Relaxed structures from a DFT study of AsH3 adsorbed on α-cristobalite SiO2(101) with 2.4 OSiMe3 and 2.4 OH per nm²

They can include metastable forms and reference structures, such as a clean host or a free molecule. Learned potentials proposed many of the starting structures, and made any amorphous part.

A slab (AsC12H51O64Si36), relaxed in r2SCAN+rVV10 with the first 40 atoms held:
164
Lattice="12.8567 0 0 -2.0524 12.6918 0 0 0 29" pbc="T T F"
H 7.08 2.814 5
H 3.353 5.987 5
H -0.375 9.16 5
H 8.755 12.333 5
H 1.73 0.184 5.474
H 10.859 3.357 5.474
H 7.132 6.53 5.474
H 3.405 9.703 5.474
O 5.86 1.102 6.332
O 2.133 4.275 6.332
O 11.262 7.448 6.332
O 7.535 10.621 6.332
Si 6.589 2.542 6.355
Si 2.862 5.715 6.355
Si -0.866 8.888 6.355
Si 8.264 12.061 6.355
Si 2.254 0.294 6.843
O 9.267 0.518 6.773
Si 11.383 3.467 6.843
O 5.539 3.691 6.773
Si 7.656 6.64 6.843
O 1.812 6.864 6.773
Si 3.929 9.813 6.843
O 10.941 10.037 6.773
O 0 2.816 6.898
O 9.129 5.989 6.898
O 5.402 9.162 6.898
O 1.675 12.335 6.898
Si 5.232 0.017 7.345
O 2.383 1.84 7.29
Si 1.505 3.19 7.345
O 11.512 5.013 7.29
Si 10.634 6.363 7.345
O 7.785 8.186 7.29
Si 6.907 9.536 7.345
O 4.058 11.358 7.29
O 7.806 2.577 7.414
O 4.078 5.75 7.414
O 0.351 8.923 7.414
O 9.48 12.096 7.414
Si 9.104 1.722 7.833
Si 5.377 4.892 7.846
Si 1.648 8.068 7.838
O 10.41 2.671 7.866
O 6.681 5.846 7.865
O 2.956 9.016 7.866
Si 10.778 11.235 7.852
O -0.775 12.192 7.866
O 5.269 0.628 8.839
O 1.525 3.802 8.849
O 10.669 7.008 8.826
O 6.937 10.157 8.844
O 8.881 1.119 9.307
O 5.191 4.296 9.334
O 1.43 7.471 9.318
O 10.596 10.632 9.341
O 9.614 5.073 10.212
O 5.849 8.246 10.246
Si 4.831 0.208 10.336
O 0.494 1.902 10.32
Si 10.245 6.559 10.317
Si 6.498 9.723 10.338
O 2.104 11.433 10.28
Si 1.129 3.388 10.361
O 11.103 0.574 10.638
Si 9.607 1.163 10.743
O 7.385 3.77 10.742
O 3.632 6.908 10.669
Si 5.876 4.339 10.798
Si 2.143 7.522 10.762
O -0.11 10.089 10.816
Si -1.618 10.663 10.826
O 3.743 1.262 10.886
O 9.129 7.565 10.91
O 5.397 10.744 10.939
O 0.025 4.403 10.971
O 6.119 0.261 11.307
Si 12.552 0.881 11.289
O 9.706 2.675 11.313
O 2.417 3.462 11.33
Si 8.89 4.066 11.255
O 11.53 6.617 11.286
Si 5.1 7.231 11.261
O 2.246 9.035 11.327
O 7.758 9.754 11.342
Si 1.395 10.413 11.323
O 5.94 5.856 11.369
O -1.552 12.179 11.396
O 8.736 0.253 11.738
O 5.005 3.423 11.793
O 1.273 6.623 11.769
O 10.336 9.75 11.805
Si 5.317 12.085 11.846
Si 3.646 2.548 11.858
Si -0.086 5.754 11.858
Si 8.989 8.857 11.88
O 12.435 1.46 12.802
O 8.95 4.667 12.759
O 5.041 7.837 12.766
O 1.455 10.982 12.837
H 12.071 2.342 12.928
H 8.452 5.467 12.95
H 4.631 8.698 12.893
H 0.823 11.647 13.135
O 3.404 2.057 13.366
O -0.314 5.403 13.41
O 8.729 8.369 13.384
O 5.138 11.721 13.4
H -0.066 8.511 13.548
H 7.635 2.164 13.607
H 11.092 8.164 13.896
H 5.956 1.759 13.964
H 6.752 6.065 14.125
H 3.881 5.031 14.183
H 9.878 0.428 14.276
C -0.754 8.102 14.295
H 6.365 9.879 14.262
H 10.363 10.994 14.317
C 6.973 1.719 14.354
H 0.974 3.724 14.389
H 2.183 6.855 14.595
H 5.258 4.064 14.71
Si 5.446 12.665 14.745
Si -0.233 6.38 14.763
Si 7.996 8.088 14.846
Si 3.197 2.736 14.869
C 4.213 4.298 14.923
C 7.433 6.315 14.944
As -1.341 11.793 14.881
H 0.843 2.083 15.012
H 8.237 5.579 14.987
C 1.382 3.024 15.119
C 6.516 9.187 15.09
C 7.274 12.69 15.115
H 7.024 2.353 15.244
H 5.606 8.594 15.195
H -0.697 8.753 15.171
H 7.692 11.704 15.319
C 1.513 6.524 15.392
H 12.647 0.107 15.536
H 10.489 5.496 15.64
H 1.91 5.6 15.807
H 3.404 11.823 15.826
H 4.169 4.778 15.904
H 6.851 6.204 15.864
H 3.358 0.535 15.983
H 9.518 0.627 15.99
C 11.516 5.555 16.009
H 6.642 9.777 16
H 1.182 3.416 16.12
H -1.274 10.944 16.137
C 4.449 11.918 16.125
H 4.865 1.432 16.175
C 3.781 1.528 16.155
H 11.859 4.532 16.183
H 1.542 7.285 16.178
H 10.105 7.835 16.166
C 9.21 8.451 16.208
H 9.518 9.499 16.189
H 4.811 10.921 16.377
H 11.507 6.075 16.969
H 4.487 12.53 17.03
H 3.457 1.858 17.146
H 8.721 8.268 17.169

A slab (AsC12H51O64Si36), relaxed in r2SCAN+rVV10 with the first 40 atoms held:
164
Lattice="12.8567 0 0 -2.0524 12.6918 0 0 0 29" pbc="T T F"
H 7.08 2.814 5
H 3.353 5.987 5
H -0.375 9.16 5
H 8.755 12.333 5
H 1.73 0.184 5.474
H 10.859 3.357 5.474
H 7.132 6.53 5.474
H 3.405 9.703 5.474
O 5.86 1.102 6.332
O 2.133 4.275 6.332
O 11.262 7.448 6.332
O 7.535 10.621 6.332
Si 6.589 2.542 6.355
Si 2.862 5.715 6.355
Si -0.866 8.888 6.355
Si 8.264 12.061 6.355
Si 2.254 0.294 6.843
O 9.267 0.518 6.773
Si 11.383 3.467 6.843
O 5.539 3.691 6.773
Si 7.656 6.64 6.843
O 1.812 6.864 6.773
Si 3.929 9.813 6.843
O 10.941 10.037 6.773
O 0 2.816 6.898
O 9.129 5.989 6.898
O 5.402 9.162 6.898
O 1.675 12.335 6.898
Si 5.232 0.017 7.345
O 2.383 1.84 7.29
Si 1.505 3.19 7.345
O 11.512 5.013 7.29
Si 10.634 6.363 7.345
O 7.785 8.186 7.29
Si 6.907 9.536 7.345
O 4.058 11.358 7.29
O 7.806 2.577 7.414
O 4.078 5.75 7.414
O 0.351 8.923 7.414
O 9.48 12.096 7.414
Si 9.104 1.725 7.831
Si 5.376 4.891 7.848
Si 1.648 8.067 7.841
O 10.412 2.671 7.866
O 6.681 5.845 7.866
O 2.956 9.015 7.867
Si 10.777 11.235 7.853
O -0.773 12.188 7.866
O 5.285 0.635 8.834
O 1.558 3.809 8.841
O 10.692 6.992 8.832
O 6.908 10.138 8.858
O 8.875 1.135 9.306
O 5.178 4.292 9.334
O 1.422 7.481 9.326
O 10.571 10.645 9.342
O 0.475 1.891 10.244
O 9.538 5.093 10.194
O 2.103 11.427 10.246
Si 4.825 0.207 10.318
Si 1.112 3.374 10.33
Si 10.219 6.556 10.312
O 5.81 8.26 10.305
Si 6.476 9.732 10.367
O 11.085 0.592 10.647
Si 9.596 1.195 10.744
O 3.587 6.924 10.732
O 3.717 1.254 10.845
O 7.341 3.752 10.779
Si 5.837 4.335 10.81
Si 2.092 7.525 10.791
O -0.13 10.107 10.778
Si -1.637 10.684 10.825
O -0.004 4.402 10.886
O 9.123 7.606 10.855
O 5.394 10.768 10.983
O 6.081 0.262 11.324
Si 12.547 0.905 11.263
O 9.692 2.709 11.313
Si 8.849 4.086 11.26
O 11.468 6.565 11.331
Si 5.064 7.233 11.309
Si 1.365 10.436 11.297
O 2.36 3.428 11.352
O 5.909 5.855 11.368
O 2.177 9.038 11.372
O 7.748 9.765 11.36
O -1.563 12.201 11.392
O 8.71 0.298 11.731
Si 3.606 2.52 11.847
O 4.945 3.426 11.798
Si -0.124 5.699 11.846
O 1.207 6.616 11.78
O 10.33 9.771 11.814
Si 8.991 8.865 11.867
Si 5.303 12.121 11.87
O 12.468 1.545 12.749
H 12.117 2.435 12.85
O 8.914 4.712 12.756
O 5.031 7.797 12.828
O 1.389 11.071 12.792
H 8.398 5.504 12.937
H 1.074 11.973 12.916
H 4.396 8.477 13.078
O 3.371 1.948 13.33
H 7.559 2.323 13.431
O -0.316 5.213 13.366
O 8.758 8.308 13.351
O 5.154 11.853 13.45
H -0.115 8.2 13.647
H 11.02 7.954 13.921
H 5.977 1.849 14.039
H 6.571 6.236 14.062
H 2.248 8.492 14.072
H 6.2 9.698 14.128
H 8.001 12.156 14.171
H 9.94 1.212 14.272
C 7.038 1.884 14.286
H 3.59 4.872 14.268
C -0.852 7.828 14.365
H 3.661 10.128 14.408
H 0.798 3.305 14.546
Si 7.717 0.191 14.672
C 9.587 0.282 14.724
H 5.048 4.041 14.804
Si -0.468 6.06 14.799
Si 8.006 8.129 14.819
Si 3.124 2.51 14.881
C 7.226 6.438 14.913
H 0.847 1.603 14.996
C 3.98 4.161 15.001
H 7.952 5.629 15.013
C 6.747 9.465 15.039
H 7.174 2.568 15.129
H 1.971 6.337 15.127
C 1.295 2.579 15.191
H 10.123 5.157 15.214
H -0.792 8.473 15.244
As 2.611 9.405 15.224
H 7.237 10.377 15.384
C 11.076 5.142 15.745
H 9.963 0.249 15.751
H 3.592 0.256 15.787
H 11.383 4.096 15.835
C 1.129 6.045 15.755
H 6.59 6.401 15.803
H 3.625 8.405 15.757
H 6.019 9.171 15.799
H 3.867 4.611 15.99
C 3.866 1.279 16.059
H 4.952 1.342 16.091
H 9.77 9.285 16.108
H 1.09 2.843 16.232
H 1.357 5.075 16.193
H 9.985 7.536 16.237
C 9.244 8.332 16.194
H 3.916 12.04 16.226
C 4.986 12.239 16.282
H 1.059 6.772 16.569
H 5.485 11.322 16.594
H 10.926 5.531 16.754
H 7.194 0.294 17.066
H 3.493 1.458 17.071
H 8.704 8.337 17.145

A slab (AsC12H51O64Si36), relaxed in r2SCAN+rVV10 with the first 40 atoms held:
164
Lattice="12.8567 0 0 -2.0524 12.6918 0 0 0 29" pbc="T T F"
H 7.08 2.814 5
H 3.353 5.987 5
H -0.375 9.16 5
H 8.755 12.333 5
H 1.73 0.184 5.474
H 10.859 3.357 5.474
H 7.132 6.53 5.474
H 3.405 9.703 5.474
O 5.86 1.102 6.332
O 2.133 4.275 6.332
O 11.262 7.448 6.332
O 7.535 10.621 6.332
Si 6.589 2.542 6.355
Si 2.862 5.715 6.355
Si -0.866 8.888 6.355
Si 8.264 12.061 6.355
Si 2.254 0.294 6.843
O 9.267 0.518 6.773
Si 11.383 3.467 6.843
O 5.539 3.691 6.773
Si 7.656 6.64 6.843
O 1.812 6.864 6.773
Si 3.929 9.813 6.843
O 10.941 10.037 6.773
O 0 2.816 6.898
O 9.129 5.989 6.898
O 5.402 9.162 6.898
O 1.675 12.335 6.898
Si 5.232 0.017 7.345
O 2.383 1.84 7.29
Si 1.505 3.19 7.345
O 11.512 5.013 7.29
Si 10.634 6.363 7.345
O 7.785 8.186 7.29
Si 6.907 9.536 7.345
O 4.058 11.358 7.29
O 7.806 2.577 7.414
O 4.078 5.75 7.414
O 0.351 8.923 7.414
O 9.48 12.096 7.414
Si 9.104 1.722 7.835
Si 5.377 4.892 7.846
Si 1.649 8.068 7.837
O 10.41 2.672 7.866
O 6.681 5.845 7.866
O 2.956 9.016 7.866
Si 10.779 11.235 7.853
O -0.774 12.191 7.865
O 5.266 0.63 8.84
O 1.524 3.803 8.849
O 10.669 7.005 8.828
O 6.937 10.156 8.844
O 8.889 1.119 9.309
O 5.186 4.293 9.332
O 1.433 7.47 9.316
O 10.597 10.635 9.342
O 9.632 5.063 10.221
O 5.885 8.223 10.25
Si 4.844 0.189 10.336
O 0.512 1.886 10.307
Si 10.262 6.55 10.322
Si 6.514 9.709 10.338
O 2.128 11.408 10.265
Si 1.141 3.373 10.361
O 11.113 0.578 10.645
O 3.651 6.912 10.647
Si 9.612 1.155 10.748
O 7.393 3.765 10.711
Si 5.882 4.323 10.79
Si 2.157 7.508 10.755
O -0.098 10.089 10.796
Si -1.606 10.663 10.823
O 3.747 1.218 10.917
O 9.152 7.553 10.929
O 5.406 10.715 10.947
O 0.036 4.371 10.995
O 6.136 0.24 11.3
Si 12.566 0.879 11.289
O 9.698 2.664 11.33
O 2.439 3.44 11.317
Si 8.888 4.059 11.253
O 11.559 6.602 11.275
Si 5.115 7.218 11.259
O 2.243 9.015 11.339
O 7.784 9.753 11.329
Si 1.407 10.4 11.311
O 5.939 5.834 11.377
O -1.539 12.176 11.399
O 8.749 0.227 11.733
O 5.026 3.387 11.779
O 1.303 6.586 11.755
O 10.355 9.748 11.805
Si 5.33 12.062 11.847
Si 3.659 2.527 11.862
Si -0.067 5.736 11.862
Si 9.008 8.856 11.883
O 12.463 1.472 12.798
O 8.916 4.663 12.757
O 5.043 7.823 12.763
O 1.46 10.98 12.822
H 12.081 2.346 12.921
H 8.444 5.484 12.926
H 4.646 8.691 12.886
H 0.901 11.726 13.063
O 3.414 2.065 13.381
O -0.292 5.418 13.422
O 8.732 8.381 13.386
H -0.059 8.521 13.407
O 5.148 11.699 13.4
H 7.715 2.132 13.61
H 6.022 1.764 13.947
H 11.126 8.174 13.854
H 3.957 5.062 14.095
H 11.012 11.031 14.115
C -0.701 8.141 14.207
H 1.566 0.042 14.275
H 9.913 0.301 14.28
H 6.356 9.856 14.342
C 7.034 1.702 14.35
H 1.032 3.789 14.399
H 6.895 6.04 14.365
H 2.26 6.916 14.438
H 5.331 4.086 14.615
Si -0.148 6.45 14.732
Si 5.464 12.638 14.748
C 4.295 4.344 14.847
Si 3.254 2.798 14.869
Si 8.079 8.141 14.89
H 8.498 5.654 15.035
H -0.61 8.843 15.039
H 0.882 2.202 15.146
C 7.654 6.341 15.095
C 6.517 9.123 15.131
C 7.288 12.615 15.132
H 7.088 2.338 15.239
C 1.452 3.131 15.16
H 5.648 8.464 15.155
As -1.456 12.02 15.195
C 1.623 6.628 15.278
H 7.669 11.623 15.378
H 2.041 5.731 15.73
H -0.366 11.095 15.712
H 4.285 4.853 15.814
H 10.609 5.656 15.768
H 3.386 11.862 15.81
H 9.554 0.578 15.982
H 1.678 7.432 16.018
H 9.566 9.742 16.047
H 3.408 0.639 16.078
H 1.302 3.598 16.136
C 11.657 5.702 16.071
H 7.197 6.208 16.08
H 10.245 8.114 16.14
H 6.563 9.659 16.081
C 4.433 11.909 16.113
H 4.94 1.51 16.168
C 3.858 1.629 16.182
C 9.318 8.684 16.169
H 11.983 4.681 16.283
H 4.755 10.893 16.343
H 11.716 6.274 17
H 4.494 12.499 17.03
H 3.577 2.014 17.167
H 8.881 8.563 17.164

A slab (C12H48O64Si36), relaxed in r2SCAN+rVV10 with the first 40 atoms held:
160
Lattice="12.8567 0 0 -2.0524 12.6918 0 0 0 29" pbc="T T F"
H 7.08 2.814 5
H 3.353 5.987 5
H -0.375 9.16 5
H 8.755 12.333 5
H 1.73 0.184 5.474
H 10.859 3.357 5.474
H 7.132 6.53 5.474
H 3.405 9.703 5.474
O 5.86 1.102 6.332
O 2.133 4.275 6.332
O 11.262 7.448 6.332
O 7.535 10.621 6.332
Si 6.589 2.542 6.355
Si 2.862 5.715 6.355
Si -0.866 8.888 6.355
Si 8.264 12.061 6.355
Si 2.254 0.294 6.843
O 9.267 0.518 6.773
Si 11.383 3.467 6.843
O 5.539 3.691 6.773
Si 7.656 6.64 6.843
O 1.812 6.864 6.773
Si 3.929 9.813 6.843
O 10.941 10.037 6.773
O 0 2.816 6.898
O 9.129 5.989 6.898
O 5.402 9.162 6.898
O 1.675 12.335 6.898
Si 5.232 0.017 7.345
O 2.383 1.84 7.29
Si 1.505 3.19 7.345
O 11.512 5.013 7.29
Si 10.634 6.363 7.345
O 7.785 8.186 7.29
Si 6.907 9.536 7.345
O 4.058 11.358 7.29
O 7.806 2.577 7.414
O 4.078 5.75 7.414
O 0.351 8.923 7.414
O 9.48 12.096 7.414
Si 9.104 1.722 7.834
Si 5.377 4.891 7.847
Si 1.649 8.069 7.839
O 10.411 2.671 7.866
O 6.681 5.845 7.866
O 2.957 9.016 7.865
Si 10.778 11.235 7.854
O -0.774 12.19 7.865
O 5.281 0.634 8.837
O 10.676 7.001 8.828
O 6.934 10.151 8.846
O 1.521 3.801 8.85
O 8.882 1.123 9.31
O 5.181 4.294 9.333
O 1.431 7.485 9.324
O 10.587 10.639 9.344
O 9.62 5.061 10.216
O 2.129 11.401 10.238
Si 4.846 0.182 10.322
O 0.501 1.881 10.303
Si 10.256 6.546 10.317
O 5.885 8.22 10.26
Si 6.514 9.707 10.342
Si 1.13 3.367 10.359
O 11.102 0.58 10.645
Si 9.603 1.159 10.749
O 7.38 3.768 10.723
O 3.638 6.936 10.668
Si 5.868 4.321 10.796
Si 2.141 7.523 10.772
O -0.106 10.097 10.781
Si -1.616 10.665 10.826
O 3.738 1.208 10.891
O 9.143 7.555 10.905
O 0.028 4.369 10.994
O 5.404 10.713 10.952
O 6.121 0.23 11.307
Si 12.555 0.88 11.292
O 9.685 2.667 11.335
O 2.427 3.429 11.319
Si 8.878 4.064 11.256
O 11.544 6.594 11.282
Si 5.108 7.223 11.273
O 7.782 9.753 11.335
Si 1.393 10.42 11.301
O 5.915 5.829 11.389
O 2.21 9.025 11.375
O -1.553 12.176 11.408
O 8.737 0.233 11.733
Si 3.648 2.508 11.848
O 5.011 3.375 11.779
O 1.288 6.587 11.76
O 10.354 9.739 11.806
Si 5.325 12.06 11.85
Si -0.078 5.731 11.866
Si 9.006 8.848 11.875
O 12.45 1.484 12.794
O 8.911 4.676 12.757
O 5.052 7.83 12.777
O 1.427 11.057 12.793
H 12.078 2.363 12.906
H 8.458 5.509 12.919
H 4.667 8.703 12.903
H 1.077 11.944 12.921
O 3.401 2.001 13.353
O -0.304 5.406 13.424
O 8.731 8.339 13.367
H 0.015 8.49 13.442
O 5.149 11.702 13.406
H 7.681 2.148 13.613
H 11.18 8.208 13.847
H 5.996 1.748 13.95
H 3.866 4.98 14.132
C -0.66 8.139 14.227
H 9.914 0.358 14.264
H 6.404 9.881 14.326
C 7.009 1.704 14.353
H 0.937 3.624 14.403
H 6.854 6.055 14.384
H 2.257 6.817 14.547
H 5.251 4.022 14.654
Si -0.176 6.421 14.748
Si 5.473 12.648 14.748
Si 3.198 2.692 14.857
C 4.208 4.258 14.878
Si 8.09 8.133 14.881
H 0.862 1.986 15.051
C 1.38 2.944 15.132
H 8.447 5.634 15.052
C 7.622 6.345 15.109
H -0.564 8.839 15.061
C 6.552 9.151 15.121
C 7.3 12.657 15.116
H 7.051 2.339 15.242
H 5.667 8.513 15.155
C 1.581 6.515 15.351
H 7.698 11.671 15.354
H 10.544 5.629 15.716
H 1.944 5.576 15.766
H 3.432 11.811 15.845
H 4.178 4.753 15.851
H 9.673 9.704 15.942
H 3.367 0.508 16.003
H 9.553 0.62 15.969
C 11.583 5.665 16.046
H 4.892 1.39 16.131
C 3.809 1.498 16.141
H 1.194 3.346 16.131
H 7.166 6.235 16.098
H 1.647 7.275 16.136
H 10.246 8.048 16.14
C 9.357 8.675 16.132
H 6.616 9.693 16.066
C 4.48 11.907 16.135
H 11.902 4.639 16.242
H 4.844 10.911 16.385
H 11.623 6.215 16.988
H 4.526 12.52 17.038
H 3.518 1.849 17.135
H 8.914 8.643 17.132
